Relaxed structures from a DFT study of B2H6 adsorbed on W(110), with half a layer of O in threefold hollows (2×1)

They can include metastable forms and reference structures, such as a clean host or a free molecule. Learned potentials proposed many of the starting structures, and made any amorphous part.

A slab (B2H6O8W64), relaxed in r2SCAN+rVV10 with the first 32 atoms held:
80
Lattice="10.9511 0 0 -3.6504 10.3248 0 0 0 29" pbc="T T F"
W 0.913 1.291 5
W 3.65 1.291 5
W 6.388 1.291 5
W 9.126 1.291 5
W 0 3.872 5
W 2.738 3.872 5
W 5.476 3.872 5
W 8.213 3.872 5
W -0.913 6.453 5
W 1.825 6.453 5
W 4.563 6.453 5
W 7.301 6.453 5
W -1.825 9.034 5
W 0.913 9.034 5
W 3.65 9.034 5
W 6.388 9.034 5
W 0 0 7.235
W 2.738 0 7.235
W 5.476 0 7.235
W 8.213 0 7.235
W -0.913 2.581 7.235
W 1.825 2.581 7.235
W 4.563 2.581 7.235
W 7.301 2.581 7.235
W -1.825 5.162 7.235
W 0.913 5.162 7.235
W 3.65 5.162 7.235
W 6.388 5.162 7.235
W -2.738 7.744 7.235
W 0 7.744 7.235
W 2.738 7.744 7.235
W 5.476 7.744 7.235
W 0.904 1.301 9.504
W 3.633 1.302 9.458
W 6.381 1.3 9.496
W 9.114 1.3 9.464
W -0.008 3.884 9.498
W 2.721 3.889 9.456
W 5.466 3.881 9.498
W 8.195 3.884 9.457
W -0.924 6.463 9.501
W 1.806 6.466 9.463
W 4.554 6.463 9.497
W 7.282 6.463 9.459
W -1.84 9.049 9.506
W 0.894 9.043 9.459
W 3.641 9.042 9.497
W 6.374 9.048 9.468
W 9.941 2.671 11.648
W 5.366 0.082 11.66
W 10.831 0.062 11.722
W 1.843 2.558 11.705
W 7.316 2.556 11.713
W 4.469 2.665 11.658
W 0.926 5.137 11.719
W 6.405 5.135 11.715
W 3.551 5.245 11.662
W 9.027 5.246 11.666
W 0.012 7.717 11.719
W 5.486 7.713 11.709
W 2.633 7.824 11.665
W 8.113 7.82 11.665
W -0.897 10.297 11.71
W 4.552 10.297 11.696
O 1.406 0.936 12.873
O 6.812 0.902 12.854
O 0.427 3.481 12.859
O 5.897 3.485 12.857
O -0.495 6.065 12.862
O 4.984 6.064 12.855
O -1.404 8.647 12.863
O 4.085 8.65 12.857
H 6.472 10.154 13.702
B 10.58 0.175 14.788
H -0.007 1.427 14.764
H 9.022 2.148 14.825
H -3.196 9.821 15.297
B 9.843 1.584 15.477
H 9.531 0.304 15.571
H 10.172 1.958 16.554

A slab (B2H6O8W64), relaxed in r2SCAN+rVV10 with the first 32 atoms held:
80
Lattice="10.9511 0 0 -3.6504 10.3248 0 0 0 29" pbc="T T F"
W 0.913 1.291 5
W 3.65 1.291 5
W 6.388 1.291 5
W 9.126 1.291 5
W 0 3.872 5
W 2.738 3.872 5
W 5.476 3.872 5
W 8.213 3.872 5
W -0.913 6.453 5
W 1.825 6.453 5
W 4.563 6.453 5
W 7.301 6.453 5
W -1.825 9.034 5
W 0.913 9.034 5
W 3.65 9.034 5
W 6.388 9.034 5
W 0 0 7.235
W 2.738 0 7.235
W 5.476 0 7.235
W 8.213 0 7.235
W -0.913 2.581 7.235
W 1.825 2.581 7.235
W 4.563 2.581 7.235
W 7.301 2.581 7.235
W -1.825 5.162 7.235
W 0.913 5.162 7.235
W 3.65 5.162 7.235
W 6.388 5.162 7.235
W -2.738 7.744 7.235
W 0 7.744 7.235
W 2.738 7.744 7.235
W 5.476 7.744 7.235
W 0.901 1.301 9.501
W 3.632 1.304 9.463
W 6.379 1.3 9.497
W 9.108 1.3 9.459
W -0.016 3.886 9.506
W 2.719 3.881 9.459
W 5.466 3.88 9.497
W 8.199 3.886 9.466
W -0.92 6.464 9.503
W 1.807 6.465 9.458
W 4.555 6.463 9.496
W 7.289 6.462 9.464
W -1.833 9.046 9.498
W 3.641 9.043 9.498
W 6.37 9.046 9.458
W 0.896 9.052 9.456
W 5.376 0.083 11.662
W 10.852 0.082 11.667
W 1.837 2.555 11.718
W 7.309 2.55 11.706
W 4.457 2.662 11.665
W 9.936 2.655 11.662
W 0.928 5.135 11.708
W 6.377 5.135 11.698
W 3.541 5.245 11.66
W 9.005 5.225 11.718
W 0.016 7.718 11.708
W 5.493 7.718 11.716
W 2.643 7.828 11.658
W 8.117 7.832 11.652
W -0.899 10.3 11.718
W 4.58 10.297 11.714
O 1.329 0.904 12.863
O 6.813 0.903 12.855
O 0.426 3.485 12.866
O 5.911 3.486 12.858
O -0.425 6.096 12.872
O 4.984 6.064 12.856
O -1.4 8.647 12.855
O 4.072 8.648 12.857
H 8.279 5.02 13.701
H 9.107 2.529 14.786
H -0.987 4.395 14.76
B 8.831 5.036 14.797
H -2.016 6.078 15.348
B 9.28 3.497 15.457
H 8.154 4.184 15.531
H -1.197 3.445 16.544

A slab (B2H6O8W64), relaxed in r2SCAN+rVV10 with the first 32 atoms held:
80
Lattice="10.9511 0 0 -3.6504 10.3248 0 0 0 29" pbc="T T F"
W 0.913 1.291 5
W 3.65 1.291 5
W 6.388 1.291 5
W 9.126 1.291 5
W 0 3.872 5
W 2.738 3.872 5
W 5.476 3.872 5
W 8.213 3.872 5
W -0.913 6.453 5
W 1.825 6.453 5
W 4.563 6.453 5
W 7.301 6.453 5
W -1.825 9.034 5
W 0.913 9.034 5
W 3.65 9.034 5
W 6.388 9.034 5
W 0 0 7.235
W 2.738 0 7.235
W 5.476 0 7.235
W 8.213 0 7.235
W -0.913 2.581 7.235
W 1.825 2.581 7.235
W 4.563 2.581 7.235
W 7.301 2.581 7.235
W -1.825 5.162 7.235
W 0.913 5.162 7.235
W 3.65 5.162 7.235
W 6.388 5.162 7.235
W -2.738 7.744 7.235
W 0 7.744 7.235
W 2.738 7.744 7.235
W 5.476 7.744 7.235
W 0.903 1.3 9.498
W 3.632 1.302 9.458
W 6.38 1.303 9.498
W 9.109 1.308 9.456
W -0.009 3.881 9.497
W 2.72 3.881 9.459
W 5.464 3.882 9.501
W 8.195 3.885 9.463
W -0.922 6.461 9.497
W 1.811 6.467 9.466
W 4.547 6.468 9.505
W 7.282 6.462 9.459
W -1.833 9.044 9.496
W 0.901 9.044 9.464
W 3.643 9.045 9.503
W 6.37 9.046 9.458
W 5.38 0.088 11.653
W 10.857 0.084 11.658
W 1.842 2.553 11.714
W 7.314 2.557 11.718
W 4.464 2.663 11.667
W 9.939 2.664 11.662
W 0.921 5.131 11.705
W 6.4 5.136 11.718
W 3.548 5.236 11.662
W 9.02 5.243 11.665
W -0.011 7.716 11.698
W 5.491 7.717 11.708
W 2.616 7.806 11.718
W 8.104 7.827 11.66
W -0.896 10.299 11.716
W 4.58 10.3 11.708
O 1.334 0.904 12.857
O 6.813 0.904 12.855
O 0.424 3.485 12.854
O 5.893 3.485 12.862
O -0.477 6.068 12.858
O 4.989 6.066 12.866
O -1.405 8.646 12.856
O 4.138 8.677 12.872
H 1.895 7.595 13.707
H 2.728 5.097 14.775
H 3.581 6.965 14.759
B 2.447 7.604 14.803
H 2.55 8.642 15.362
B 2.901 6.061 15.451
H 1.772 6.745 15.531
H 3.375 6.003 16.538

A slab (B2H6O8W64), relaxed in r2SCAN+rVV10 with the first 32 atoms held:
80
Lattice="10.9511 0 0 -3.6504 10.3248 0 0 0 29" pbc="T T F"
W 0.913 1.291 5
W 3.65 1.291 5
W 6.388 1.291 5
W 9.126 1.291 5
W 0 3.872 5
W 2.738 3.872 5
W 5.476 3.872 5
W 8.213 3.872 5
W -0.913 6.453 5
W 1.825 6.453 5
W 4.563 6.453 5
W 7.301 6.453 5
W -1.825 9.034 5
W 0.913 9.034 5
W 3.65 9.034 5
W 6.388 9.034 5
W 0 0 7.235
W 2.738 0 7.235
W 5.476 0 7.235
W 8.213 0 7.235
W -0.913 2.581 7.235
W 1.825 2.581 7.235
W 4.563 2.581 7.235
W 7.301 2.581 7.235
W -1.825 5.162 7.235
W 0.913 5.162 7.235
W 3.65 5.162 7.235
W 6.388 5.162 7.235
W -2.738 7.744 7.235
W 0 7.744 7.235
W 2.738 7.744 7.235
W 5.476 7.744 7.235
W 0.9 1.301 9.503
W 3.634 1.313 9.457
W 6.377 1.3 9.497
W 9.109 1.302 9.463
W -0.021 3.886 9.516
W 2.716 3.88 9.45
W 5.464 3.878 9.488
W 8.206 3.879 9.472
W -0.925 6.475 9.511
W 1.809 6.464 9.452
W 4.552 6.462 9.483
W 7.299 6.461 9.472
W 3.64 9.047 9.491
W 6.379 9.044 9.469
W -1.822 9.056 9.495
W 0.896 9.055 9.451
W 3.538 5.25 11.647
W 2.639 7.84 11.645
W 5.373 0.082 11.662
W 10.841 0.086 11.672
W 1.833 2.545 11.715
W 7.312 2.56 11.714
W 4.457 2.669 11.658
W 9.943 2.664 11.689
W 0.935 5.132 11.705
W 6.327 5.118 11.664
W 0.014 7.717 11.701
W 5.446 7.717 11.7
W 8.102 7.783 11.735
W -0.91 10.286 11.7
W 4.562 10.311 11.711
W 8.997 5.223 11.778
H 6.94 8.7 12.85
O 1.343 0.905 12.861
O 6.79 0.903 12.853
O 0.426 3.476 12.868
O 5.904 3.472 12.86
O 4.971 6.047 12.866
O -0.314 6.098 12.9
O -1.301 8.678 12.888
O 4.06 8.658 12.857
H 8.527 5.073 13.633
B 8.044 6.257 13.562
H 6.927 6.175 14.261
H -2.197 6.92 14.478
B 7.688 6.695 15.213
H 7.217 7.76 15.452
H 7.902 5.871 16.042

A slab (B2H6O8W64), relaxed in r2SCAN+rVV10 with the first 32 atoms held:
80
Lattice="10.9511 0 0 -3.6504 10.3248 0 0 0 29" pbc="T T F"
W 0.913 1.291 5
W 3.65 1.291 5
W 6.388 1.291 5
W 9.126 1.291 5
W 0 3.872 5
W 2.738 3.872 5
W 5.476 3.872 5
W 8.213 3.872 5
W -0.913 6.453 5
W 1.825 6.453 5
W 4.563 6.453 5
W 7.301 6.453 5
W -1.825 9.034 5
W 0.913 9.034 5
W 3.65 9.034 5
W 6.388 9.034 5
W 0 0 7.235
W 2.738 0 7.235
W 5.476 0 7.235
W 8.213 0 7.235
W -0.913 2.581 7.235
W 1.825 2.581 7.235
W 4.563 2.581 7.235
W 7.301 2.581 7.235
W -1.825 5.162 7.235
W 0.913 5.162 7.235
W 3.65 5.162 7.235
W 6.388 5.162 7.235
W -2.738 7.744 7.235
W 0 7.744 7.235
W 2.738 7.744 7.235
W 5.476 7.744 7.235
W 3.637 1.31 9.444
W 2.718 3.887 9.444
W 1.804 6.455 9.431
W 0.897 9.041 9.44
W 0.918 1.312 9.491
W 6.385 1.302 9.488
W 9.131 1.292 9.484
W -0.011 3.885 9.497
W 5.468 3.882 9.497
W 8.196 3.889 9.46
W 4.544 6.448 9.473
W -0.937 6.467 9.508
W 7.272 6.468 9.489
W 3.657 9.037 9.495
W 6.386 9.038 9.502
W -1.847 9.061 9.517
W 5.363 0.092 11.629
W 3.552 5.252 11.626
W 2.629 7.806 11.626
W 1.835 2.538 11.686
W 7.313 2.569 11.711
W 4.471 2.664 11.652
W 9.941 2.684 11.658
W 0.929 5.126 11.702
W 6.397 5.143 11.726
W 9.041 5.255 11.692
W 0.038 7.706 11.69
W -0.882 10.303 11.69
W 4.516 10.307 11.714
W 10.822 0.053 11.846
W 5.464 7.742 11.78
W 8.157 7.804 11.753
O 6.776 0.927 12.846
O 5.888 3.483 12.847
O 3.935 8.658 12.843
O 1.522 0.947 12.904
O 0.454 3.494 12.851
O 4.953 5.992 12.87
O -0.472 6.056 12.865
O -1.222 8.683 12.875
H 10.048 1.114 13.062
B 6.884 8.693 13.493
H 5.862 7.976 13.606
H 7.828 7.885 13.683
B 6.453 10.31 14.163
H 5.279 10.299 14.426
H 6.908 9.089 14.704
H -0.163 0.646 14.887

A slab (B2H6O8W64), relaxed in rev-vdW-DF2 with the first 32 atoms held:
80
Lattice="10.9873 0 0 -3.6624 10.3589 0 0 0 29.0957" pbc="T T F"
W 0.916 1.295 5.017
W 3.662 1.295 5.017
W 6.409 1.295 5.017
W 9.156 1.295 5.017
W 0 3.885 5.017
W 2.747 3.885 5.017
W 5.494 3.885 5.017
W 8.24 3.885 5.017
W -0.916 6.474 5.017
W 1.831 6.474 5.017
W 4.578 6.474 5.017
W 7.325 6.474 5.017
W -1.831 9.064 5.017
W 0.916 9.064 5.017
W 3.662 9.064 5.017
W 6.409 9.064 5.017
W 0 0 7.259
W 2.747 0 7.259
W 5.494 0 7.259
W 8.24 0 7.259
W -0.916 2.59 7.259
W 1.831 2.59 7.259
W 4.578 2.59 7.259
W 7.325 2.59 7.259
W -1.831 5.179 7.259
W 0.916 5.179 7.259
W 3.662 5.179 7.259
W 6.409 5.179 7.259
W -2.747 7.77 7.259
W 0 7.77 7.259
W 2.747 7.77 7.259
W 5.494 7.77 7.259
W 0.903 1.305 9.53
W 3.643 1.31 9.491
W 6.399 1.305 9.527
W 9.137 1.306 9.487
W -0.016 3.899 9.533
W 2.727 3.895 9.488
W 5.483 3.893 9.526
W 8.225 3.9 9.494
W -0.926 6.484 9.533
W 1.812 6.488 9.487
W 4.569 6.484 9.525
W 7.312 6.485 9.493
W -1.841 9.076 9.527
W 0.898 9.083 9.485
W 3.652 9.074 9.527
W 6.391 9.077 9.487
W 5.389 0.09 11.7
W 10.883 0.089 11.705
W 1.837 2.569 11.75
W 7.328 2.564 11.738
W 4.468 2.678 11.702
W 9.965 2.67 11.697
W 0.924 5.158 11.739
W 6.393 5.155 11.729
W 3.548 5.27 11.698
W 5.505 7.748 11.747
W 0.011 7.75 11.74
W 2.647 7.861 11.695
W 8.14 7.863 11.691
W -0.908 10.34 11.75
W 4.589 10.336 11.746
W 9.029 5.247 11.754
O 1.337 0.912 12.907
O 6.837 0.911 12.899
O 0.427 3.502 12.909
O 5.93 3.502 12.903
O -0.428 6.123 12.912
O 5.001 6.089 12.9
O -1.403 8.681 12.899
O 4.088 8.681 12.901
H 8.332 4.998 13.773
H 9.179 2.535 14.938
H -0.975 4.422 14.871
B 8.864 5.049 14.883
H -2.04 6.111 15.416
B 9.332 3.528 15.586
H 8.188 4.202 15.633
H -1.19 3.511 16.686

A slab (B2H6O8W64), relaxed in vdW-DF2 with the first 32 atoms held:
80
Lattice="11.2424 0 0 -3.7475 10.5994 0 0 0 29.7714" pbc="T T F"
W 0.937 1.325 5.133
W 3.747 1.325 5.133
W 6.558 1.325 5.133
W 9.369 1.325 5.133
W 0 3.975 5.133
W 2.811 3.975 5.133
W 5.622 3.975 5.133
W 8.431 3.975 5.133
W -0.937 6.625 5.133
W 1.873 6.625 5.133
W 4.684 6.625 5.133
W 7.495 6.625 5.133
W -1.874 9.274 5.133
W 0.937 9.274 5.133
W 3.747 9.274 5.133
W 6.558 9.274 5.133
W 0 0 7.428
W 2.811 0 7.428
W 5.622 0 7.428
W 8.431 0 7.428
W -0.937 2.65 7.428
W 1.873 2.65 7.428
W 4.684 2.65 7.428
W 7.495 2.65 7.428
W -1.874 5.299 7.428
W 0.937 5.299 7.428
W 3.747 5.299 7.428
W 6.558 5.299 7.428
W -2.811 7.95 7.428
W 0 7.95 7.428
W 2.811 7.95 7.428
W 5.622 7.95 7.428
W 3.728 1.338 9.712
W 9.35 1.337 9.711
W 2.791 3.987 9.712
W 8.412 3.988 9.71
W 1.855 6.638 9.711
W 7.475 6.638 9.71
W 0.918 9.288 9.712
W 6.539 9.288 9.711
W 0.929 1.335 9.754
W 6.55 1.335 9.754
W -0.009 3.984 9.754
W 5.613 3.985 9.753
W -0.946 6.635 9.753
W 4.676 6.635 9.753
W -1.882 9.285 9.754
W 3.739 9.284 9.754
W 5.505 0.09 11.975
W 11.127 0.091 11.975
W 1.903 2.62 12.028
W 7.523 2.619 12.023
W 4.567 2.74 11.976
W 10.188 2.738 11.972
W 0.967 5.27 12.024
W 6.585 5.269 12.024
W 3.631 5.391 11.975
W 9.251 5.393 11.97
W 0.029 7.919 12.028
W 5.651 7.919 12.027
W 2.695 8.04 11.975
W 8.317 8.041 11.974
W -0.908 10.569 12.028
W 4.714 10.568 12.026
O 1.374 0.924 13.181
O 6.999 0.925 13.178
O 0.441 3.576 13.183
O 6.063 3.574 13.178
O -0.494 6.222 13.182
O 5.123 6.223 13.179
O -1.436 8.873 13.181
O 4.186 8.873 13.179
H 9.468 2.498 15.234
H 8.483 5.204 15.197
H -0.914 4.346 15.395
B 9.917 3.265 16.02
B 9.314 4.925 15.996
H 8.931 3.856 16.662
H -0.499 2.936 16.798
H -1.516 5.727 16.759

A slab (B2H6O8W64), relaxed in RPBE with the first 32 atoms held:
80
Lattice="11.0749 0 0 -3.6916 10.4415 0 0 0 29.3277" pbc="T T F"
W 0.923 1.306 5.057
W 3.691 1.306 5.057
W 6.46 1.306 5.057
W 9.229 1.306 5.057
W 0 3.916 5.057
W 2.769 3.916 5.057
W 5.538 3.916 5.057
W 8.306 3.916 5.057
W -0.923 6.526 5.057
W 1.846 6.526 5.057
W 4.615 6.526 5.057
W 7.383 6.526 5.057
W -1.846 9.136 5.057
W 0.923 9.136 5.057
W 3.691 9.136 5.057
W 6.46 9.136 5.057
W 0 0 7.317
W 2.769 0 7.317
W 5.538 0 7.317
W 8.306 0 7.317
W -0.923 2.61 7.317
W 1.846 2.61 7.317
W 4.615 2.61 7.317
W 7.384 2.61 7.317
W -1.846 5.22 7.317
W 0.923 5.22 7.317
W 3.691 5.22 7.317
W 6.46 5.22 7.317
W -2.769 7.831 7.317
W 0 7.831 7.317
W 2.769 7.831 7.317
W 5.538 7.831 7.317
W 0.913 1.315 9.606
W 3.672 1.318 9.567
W 6.45 1.315 9.606
W 9.21 1.318 9.567
W -0.01 3.926 9.605
W 2.75 3.928 9.567
W 5.527 3.926 9.605
W 8.287 3.928 9.567
W -0.933 6.536 9.605
W 1.827 6.539 9.567
W 4.604 6.536 9.605
W 7.364 6.539 9.567
W -1.856 9.147 9.606
W 0.904 9.149 9.567
W 3.682 9.146 9.606
W 6.441 9.149 9.567
W 5.436 0.09 11.789
W 10.973 0.091 11.789
W 1.857 2.587 11.843
W 7.394 2.587 11.843
W 4.513 2.701 11.789
W 10.051 2.701 11.79
W 0.934 5.197 11.841
W 6.471 5.197 11.842
W 3.59 5.311 11.789
W 9.127 5.312 11.788
W 0.011 7.808 11.842
W 5.548 7.808 11.842
W 2.667 7.922 11.789
W 8.205 7.922 11.789
W -0.912 10.418 11.843
W 4.625 10.418 11.843
O 1.357 0.915 13.005
O 6.894 0.915 13.005
O 0.435 3.526 13.006
O 5.972 3.525 13.005
O -0.487 6.134 13.009
O 5.049 6.135 13.005
O -1.411 8.745 13.006
O 4.126 8.746 13.005
H -0.68 5.309 16.11
H 8.375 5.54 16.416
H -0.768 3.374 16.802
B -1.632 5.794 16.895
B -0.465 4.486 17.127
H -1.337 6.909 17.219
H 0.604 4.734 17.607
H -1.412 4.978 17.916

A slab (O8W64), relaxed in RPBE with the first 32 atoms held:
72
Lattice="11.0749 0 0 -3.6916 10.4415 0 0 0 29.3277" pbc="T T F"
W 0.923 1.306 5.057
W 3.691 1.306 5.057
W 6.46 1.306 5.057
W 9.229 1.306 5.057
W 0 3.916 5.057
W 2.769 3.916 5.057
W 5.538 3.916 5.057
W 8.306 3.916 5.057
W -0.923 6.526 5.057
W 1.846 6.526 5.057
W 4.615 6.526 5.057
W 7.383 6.526 5.057
W -1.846 9.136 5.057
W 0.923 9.136 5.057
W 3.691 9.136 5.057
W 6.46 9.136 5.057
W 0 0 7.317
W 2.769 0 7.317
W 5.538 0 7.317
W 8.306 0 7.317
W -0.923 2.61 7.317
W 1.846 2.61 7.317
W 4.615 2.61 7.317
W 7.384 2.61 7.317
W -1.846 5.22 7.317
W 0.923 5.22 7.317
W 3.691 5.22 7.317
W 6.46 5.22 7.317
W -2.769 7.831 7.317
W 0 7.831 7.317
W 2.769 7.831 7.317
W 5.538 7.831 7.317
W 0.913 1.315 9.606
W 3.672 1.318 9.567
W 6.45 1.315 9.606
W 9.21 1.318 9.567
W -0.01 3.925 9.606
W 2.749 3.928 9.567
W 5.527 3.925 9.606
W 8.287 3.928 9.567
W -0.933 6.536 9.606
W 1.827 6.538 9.567
W 4.605 6.536 9.606
W 7.364 6.538 9.567
W -1.856 9.146 9.606
W 0.904 9.149 9.567
W 3.682 9.146 9.606
W 6.441 9.149 9.567
W 5.436 0.091 11.79
W 10.973 0.091 11.79
W 1.856 2.587 11.843
W 7.394 2.587 11.843
W 4.513 2.701 11.79
W 10.05 2.701 11.79
W 0.934 5.197 11.843
W 6.471 5.197 11.843
W 3.59 5.312 11.79
W 9.127 5.311 11.79
W 0.011 7.807 11.843
W 5.548 7.807 11.843
W 2.667 7.922 11.79
W 8.205 7.922 11.79
W -0.912 10.418 11.843
W 4.625 10.418 11.843
O 1.357 0.914 13.006
O 6.895 0.914 13.006
O 0.435 3.524 13.006
O 5.972 3.524 13.006
O -0.489 6.134 13.006
O 5.049 6.134 13.006
O -1.411 8.745 13.006
O 4.126 8.745 13.006

A slab (B2H6O8W64), relaxed in rev-vdW-DF2 with the first 32 atoms held:
80
Lattice="10.9873 0 0 -3.6624 10.3589 0 0 0 29.0957" pbc="T T F"
W 0.916 1.295 5.017
W 3.662 1.295 5.017
W 6.409 1.295 5.017
W 9.156 1.295 5.017
W 0 3.885 5.017
W 2.747 3.885 5.017
W 5.494 3.885 5.017
W 8.24 3.885 5.017
W -0.916 6.474 5.017
W 1.831 6.474 5.017
W 4.578 6.474 5.017
W 7.325 6.474 5.017
W -1.831 9.064 5.017
W 0.916 9.064 5.017
W 3.662 9.064 5.017
W 6.409 9.064 5.017
W 0 0 7.259
W 2.747 0 7.259
W 5.494 0 7.259
W 8.24 0 7.259
W -0.916 2.59 7.259
W 1.831 2.59 7.259
W 4.578 2.59 7.259
W 7.325 2.59 7.259
W -1.831 5.179 7.259
W 0.916 5.179 7.259
W 3.662 5.179 7.259
W 6.409 5.179 7.259
W -2.747 7.77 7.259
W 0 7.77 7.259
W 2.747 7.77 7.259
W 5.494 7.77 7.259
W 0.918 1.315 9.52
W 3.647 1.316 9.473
W 6.405 1.306 9.517
W 9.162 1.298 9.512
W -0.013 3.899 9.526
W 2.725 3.902 9.472
W 5.485 3.895 9.527
W 8.222 3.903 9.49
W -0.942 6.489 9.538
W 1.81 6.479 9.461
W 4.56 6.471 9.503
W 7.295 6.49 9.517
W -1.855 9.091 9.545
W 0.899 9.072 9.469
W 3.669 9.066 9.523
W 6.408 9.069 9.531
W 5.373 0.1 11.668
W 1.834 2.55 11.717
W 7.332 2.581 11.744
W 4.479 2.68 11.688
W 9.968 2.695 11.696
W 0.928 5.147 11.733
W 3.56 5.275 11.665
W 9.065 5.278 11.73
W 0.034 7.736 11.723
W 2.634 7.839 11.664
W -0.895 10.34 11.721
W 4.522 10.343 11.739
W 6.412 5.165 11.76
W 5.478 7.775 11.817
W 8.183 7.83 11.786
W 10.851 0.054 11.891
O 6.802 0.933 12.889
O 1.526 0.957 12.948
O 0.456 3.51 12.894
O 5.908 3.499 12.891
O 4.967 6.018 12.916
O -0.47 6.079 12.909
O -1.223 8.716 12.92
O 3.951 8.696 12.889
H 10.071 1.114 13.118
B 6.912 8.722 13.539
H 7.859 7.9 13.719
H 5.882 8.003 13.655
B 6.504 10.336 14.232
H 5.331 10.336 14.524
H 6.959 9.104 14.761
H -0.105 0.637 14.938

A slab (B2H6O8W64), relaxed in vdW-DF2 with the first 32 atoms held:
80
Lattice="11.2424 0 0 -3.7475 10.5994 0 0 0 29.7714" pbc="T T F"
W 0.937 1.325 5.133
W 3.747 1.325 5.133
W 6.558 1.325 5.133
W 9.369 1.325 5.133
W 0 3.975 5.133
W 2.811 3.975 5.133
W 5.622 3.975 5.133
W 8.431 3.975 5.133
W -0.937 6.625 5.133
W 1.873 6.625 5.133
W 4.684 6.625 5.133
W 7.495 6.625 5.133
W -1.874 9.274 5.133
W 0.937 9.274 5.133
W 3.747 9.274 5.133
W 6.558 9.274 5.133
W 0 0 7.428
W 2.811 0 7.428
W 5.622 0 7.428
W 8.431 0 7.428
W -0.937 2.65 7.428
W 1.873 2.65 7.428
W 4.684 2.65 7.428
W 7.495 2.65 7.428
W -1.874 5.299 7.428
W 0.937 5.299 7.428
W 3.747 5.299 7.428
W 6.558 5.299 7.428
W -2.811 7.95 7.428
W 0 7.95 7.428
W 2.811 7.95 7.428
W 5.622 7.95 7.428
W 3.732 1.348 9.69
W 6.552 1.337 9.737
W 9.38 1.329 9.736
W 2.788 3.995 9.691
W 5.615 3.985 9.748
W 8.415 3.991 9.71
W 1.852 6.633 9.68
W 4.668 6.622 9.729
W 7.467 6.638 9.74
W 0.919 9.282 9.691
W 3.758 9.275 9.744
W 0.939 1.346 9.755
W -0.009 3.994 9.75
W -0.963 6.641 9.764
W -1.898 9.303 9.772
W 6.56 9.278 9.76
W 5.484 0.103 11.936
W 3.631 5.397 11.933
W 2.688 8.017 11.939
W 1.9 2.607 11.992
W 7.518 2.628 12.015
W 4.574 2.742 11.955
W 10.182 2.744 11.984
W 0.963 5.259 12.007
W 6.581 5.269 12.035
W 9.27 5.38 12.003
W 0.056 7.908 12
W -0.9 10.575 11.995
W 4.632 10.556 11.996
W 5.631 7.945 12.095
W 8.358 8 12.052
W 11.06 0.021 12.221
O 6.98 0.935 13.161
O 1.587 0.99 13.22
O 0.488 3.599 13.172
O 6.047 3.563 13.166
O 5.081 6.139 13.186
O -0.495 6.208 13.184
O -1.244 8.913 13.192
O 4.049 8.882 13.169
H 10.328 1.308 13.296
B 7.098 8.866 13.943
H 8.043 8.053 14.001
H 6.065 8.18 13.975
B 6.868 10.401 14.758
H 5.739 10.588 15.077
H 7.145 9.135 15.2
H 0.236 0.423 15.273

A slab (B2H6O8W64), relaxed in RPBE with the first 32 atoms held:
80
Lattice="11.0749 0 0 -3.6916 10.4415 0 0 0 29.3277" pbc="T T F"
W 0.923 1.306 5.057
W 3.691 1.306 5.057
W 6.46 1.306 5.057
W 9.229 1.306 5.057
W 0 3.916 5.057
W 2.769 3.916 5.057
W 5.538 3.916 5.057
W 8.306 3.916 5.057
W -0.923 6.526 5.057
W 1.846 6.526 5.057
W 4.615 6.526 5.057
W 7.383 6.526 5.057
W -1.846 9.136 5.057
W 0.923 9.136 5.057
W 3.691 9.136 5.057
W 6.46 9.136 5.057
W 0 0 7.317
W 2.769 0 7.317
W 5.538 0 7.317
W 8.306 0 7.317
W -0.923 2.61 7.317
W 1.846 2.61 7.317
W 4.615 2.61 7.317
W 7.384 2.61 7.317
W -1.846 5.22 7.317
W 0.923 5.22 7.317
W 3.691 5.22 7.317
W 6.46 5.22 7.317
W -2.769 7.831 7.317
W 0 7.831 7.317
W 2.769 7.831 7.317
W 5.538 7.831 7.317
W 3.676 1.328 9.549
W 2.747 3.933 9.549
W 1.825 6.53 9.537
W 0.905 9.144 9.546
W 0.925 1.324 9.601
W 6.455 1.318 9.591
W 9.237 1.307 9.591
W -0.013 3.928 9.606
W 5.529 3.927 9.602
W 8.289 3.933 9.568
W -0.949 6.54 9.614
W 4.596 6.523 9.58
W 7.353 6.541 9.595
W 3.699 9.138 9.598
W 6.46 9.139 9.612
W -1.869 9.165 9.621
W 5.418 0.102 11.752
W 1.853 2.57 11.809
W 7.394 2.597 11.834
W 4.52 2.702 11.774
W 10.055 2.71 11.79
W 0.938 5.186 11.826
W 3.593 5.32 11.752
W 9.142 5.319 11.818
W 0.037 7.796 11.815
W 2.66 7.903 11.752
W -0.901 10.421 11.814
W 4.554 10.419 11.826
W 6.465 5.201 11.853
W 5.526 7.835 11.921
W 8.25 7.892 11.878
W 10.934 0.049 12.011
O 6.866 0.93 12.99
O 0.465 3.535 12.997
O 5.963 3.516 12.994
O -0.467 6.117 13.012
O 5.01 6.051 13.023
O -1.215 8.783 13.025
O 3.983 8.757 12.995
O 1.563 0.973 13.056
H 10.143 1.055 13.278
B 6.982 8.774 13.646
H 7.925 7.934 13.807
H 5.942 8.064 13.764
B 6.622 10.389 14.396
H 5.47 10.402 14.758
H 7.05 9.12 14.88
H 0.01 0.562 15.084
